Relaxed structures from a DFT study of these cases:
- Co in place of one Ir atom in the top plane of the Ir(111) surface
- Co in place of one Ir atom 2.2 Å below the Ir(111) surface
- Co in place of one Ir atom 4.4 Å below the Ir(111) surface

They can include metastable forms, forms that only their symmetry keeps from distorting, and reference structures, such as a clean host or a free molecule. Many lattices were held, and may come from another functional. Learned potentials proposed many of the starting structures, and made any amorphous part.

A slab (1 Co and 53 Ir atoms, net moment 1.9 μB), relaxed in rev-vdW-DF2 with the first 18 atoms held:
54
Lattice="8.1915 0 0 -4.0958 7.0941 0 0 0 24.6" pbc="T T F"
Ir 1.365 0.788 5.5
Ir 4.096 0.788 5.5
Ir 6.826 0.788 5.5
Ir 0 3.153 5.5
Ir 2.731 3.153 5.5
Ir 5.461 3.153 5.5
Ir -1.365 5.518 5.5
Ir 1.365 5.518 5.5
Ir 4.096 5.518 5.5
Ir 0 0 7.73
Ir 2.731 0 7.73
Ir 5.461 0 7.73
Ir -1.365 2.365 7.73
Ir 1.365 2.365 7.73
Ir 4.096 2.365 7.73
Ir -2.73 4.729 7.73
Ir 0 4.729 7.73
Ir 2.73 4.729 7.73
Ir 0.001 1.575 9.937
Ir 2.731 1.576 9.942
Ir 5.46 1.575 9.937
Ir -1.365 3.941 9.948
Ir 1.367 3.941 9.937
Ir 4.095 3.941 9.937
Ir -2.731 6.307 9.937
Ir 0.001 6.307 9.937
Ir 2.731 6.306 9.938
Ir 1.364 0.787 12.171
Ir 4.097 0.787 12.171
Ir 6.826 0.792 12.169
Ir 0.001 3.153 12.168
Ir 2.731 3.155 12.171
Ir 5.46 3.153 12.168
Ir -1.365 5.519 12.168
Ir 1.363 5.516 12.169
Ir 4.099 5.516 12.169
Ir 0.004 0.003 14.388
Ir 2.731 0.018 14.4
Ir 5.458 0.003 14.388
Ir -1.365 2.371 14.381
Ir 1.382 2.356 14.4
Ir 4.08 2.356 14.4
Ir -2.725 4.727 14.38
Ir -0.005 4.726 14.381
Ir 2.731 4.726 14.388
Co 2.732 1.576 16.505
Ir 0.003 1.573 16.557
Ir 5.46 1.573 16.556
Ir -1.365 3.941 16.566
Ir 1.37 3.941 16.556
Ir 4.093 3.941 16.556
Ir -2.732 6.31 16.556
Ir 0.003 6.31 16.556
Ir 2.731 6.306 16.577

A slab (1 Co and 53 Ir atoms, net moment 1.7 μB), relaxed in rev-vdW-DF2 with the first 18 atoms held:
54
Lattice="8.1915 0 0 -4.0958 7.0941 0 0 0 24.6" pbc="T T F"
Ir 1.365 0.788 5.5
Ir 4.096 0.788 5.5
Ir 6.826 0.788 5.5
Ir 0 3.153 5.5
Ir 2.731 3.153 5.5
Ir 5.461 3.153 5.5
Ir -1.365 5.518 5.5
Ir 1.365 5.518 5.5
Ir 4.096 5.518 5.5
Ir 0 0 7.73
Ir 2.731 0 7.73
Ir 5.461 0 7.73
Ir -1.365 2.365 7.73
Ir 1.365 2.365 7.73
Ir 4.096 2.365 7.73
Ir -2.73 4.729 7.73
Ir 0 4.729 7.73
Ir 2.73 4.729 7.73
Ir -0.004 1.574 9.939
Ir 2.735 1.574 9.939
Ir 5.461 1.574 9.939
Ir -1.365 3.941 9.937
Ir 1.365 3.946 9.939
Ir 4.096 3.941 9.937
Ir -2.73 6.306 9.937
Ir 0.002 6.307 9.939
Ir 2.729 6.307 9.939
Ir 1.365 0.79 12.164
Ir 4.105 0.783 12.179
Ir 6.817 0.783 12.179
Ir 5.461 3.148 12.167
Ir 0.001 3.152 12.165
Ir 2.729 3.152 12.164
Ir -1.361 5.52 12.167
Ir 1.365 5.528 12.178
Ir 4.091 5.52 12.167
Ir 2.746 0 14.377
Co 5.461 0 14.365
Ir 8.176 0.001 14.377
Ir 1.366 2.365 14.364
Ir 4.103 2.351 14.377
Ir 6.819 2.352 14.377
Ir -2.731 4.73 14.384
Ir 0.008 4.742 14.377
Ir 2.722 4.742 14.377
Ir 5.462 1.541 16.516
Ir 0.001 1.578 16.547
Ir 2.73 1.577 16.547
Ir -1.365 3.942 16.55
Ir 1.366 3.94 16.547
Ir 0.031 6.324 16.516
Ir 2.7 6.324 16.516
Ir 4.096 3.941 16.55
Ir -2.73 6.307 16.55

A slab (1 Co and 53 Ir atoms), relaxed in rev-vdW-DF2 with the first 18 atoms held:
54
Lattice="8.1915 0 0 -4.0958 7.0941 0 0 0 24.6" pbc="T T F"
Ir 1.365 0.788 5.5
Ir 4.096 0.788 5.5
Ir 6.826 0.788 5.5
Ir 0 3.153 5.5
Ir 2.731 3.153 5.5
Ir 5.461 3.153 5.5
Ir -1.365 5.518 5.5
Ir 1.365 5.518 5.5
Ir 4.096 5.518 5.5
Ir 0 0 7.73
Ir 2.731 0 7.73
Ir 5.461 0 7.73
Ir -1.365 2.365 7.73
Ir 1.365 2.365 7.73
Ir 4.096 2.365 7.73
Ir -2.73 4.729 7.73
Ir 0 4.729 7.73
Ir 2.73 4.729 7.73
Ir -0.002 1.576 9.933
Ir 2.73 1.573 9.935
Ir 5.463 1.576 9.933
Ir 1.361 3.944 9.935
Ir 4.1 3.944 9.935
Ir -1.365 3.956 9.95
Ir -2.719 6.3 9.95
Ir -0.012 6.3 9.95
Ir 2.73 6.309 9.933
Ir 1.373 0.776 12.155
Ir 4.088 0.776 12.155
Ir 6.826 0.79 12.154
Ir -0.008 3.168 12.155
Ir 2.73 3.155 12.158
Ir 5.469 3.168 12.155
Co -1.365 5.519 12.154
Ir 1.349 5.52 12.155
Ir 4.112 5.52 12.155
Ir -2.715 4.742 14.344
Ir -0.016 4.742 14.344
Ir -1.366 7.078 14.345
Ir 0.003 0.001 14.363
Ir 5.457 0.001 14.363
Ir -1.366 2.372 14.364
Ir 1.365 2.368 14.362
Ir 4.095 2.368 14.362
Ir 2.73 4.732 14.362
Ir 0.001 1.58 16.542
Ir 2.73 1.576 16.532
Ir 5.459 1.58 16.542
Ir -1.366 3.947 16.544
Ir 1.361 3.947 16.532
Ir 4.099 3.947 16.532
Ir -2.728 6.307 16.543
Ir -0.004 6.307 16.543
Ir 2.73 6.308 16.542
